Relaxed crystal structures

EuNi2Si2 (I4/mmm), relaxed in r2SCAN:
{"group": "I4/mmm", "cell": {"a": 4.004, "c": 9.699}, "sites": [["Eu", "2a", 0, 0, 0], ["Ni", "4d", 0, 0.5, 0.25], ["Si", "4e", 0, 0, 0.3676]]}

MnNi3Ga3Si2 (Cm), relaxed in r2SCAN:
{"group": "Cm", "cell": {"a": 7.132, "b": 3.939, "c": 8.361, "beta": 103.9}, "sites": [["Mn", "2a", 0, 0, 0], ["Ni", "2a", 0.173, 0, 0.5914], ["Ni", "2a", 0.4008, 0, 0.1958], ["Ni", "2a", 0.584, 0, 0.7922], ["Ga", "2a", 0.473, 0, 0.4839], ["Ga", "2a", 0.7075, 0, 0.1168], ["Ga", "2a", 0.8731, 0, 0.6798], ["Si", "2a", 0.0953, 0, 0.3058], ["Si", "2a", 0.2871, 0, 0.8896]]}

Ni2Ga2Si (I4/mmm), relaxed in r2SCAN:
{"group": "I4/mmm", "cell": {"a": 2.723, "c": 17.322}, "sites": [["Si", "2a", 0, 0, 0], ["Ni", "4e", 0, 0, 0.4216], ["Ga", "4e", 0, 0, 0.1812]]}

CrNiSi2 (P21), relaxed in r2SCAN:
{"group": "P2_1", "cell": {"a": 4.541, "b": 4.423, "c": 4.563, "beta": 90.99}, "sites": [["Cr", "2a", 0.1221, 0.137, 0.9029], ["Ni", "2a", 0.3619, 0.8597, 0.3987], ["Si", "2a", 0.8471, 0.8397, 0.5835], ["Si", "2a", 0.6348, 0.1546, 0.0882]]}

Ni2Ga2Si (P3m1), relaxed in r2SCAN:
{"group": "P3m1", "cell": {"a": 4.009, "c": 4.711}, "sites": [["Ga", "1a", 0, 0, 0], ["Ni", "1b", "1/3", "2/3", 0.1562], ["Si", "1b", "1/3", "2/3", 0.6534], ["Ni", "1c", "2/3", "1/3", 0.8519], ["Ga", "1c", "2/3", "1/3", 0.3624]]}
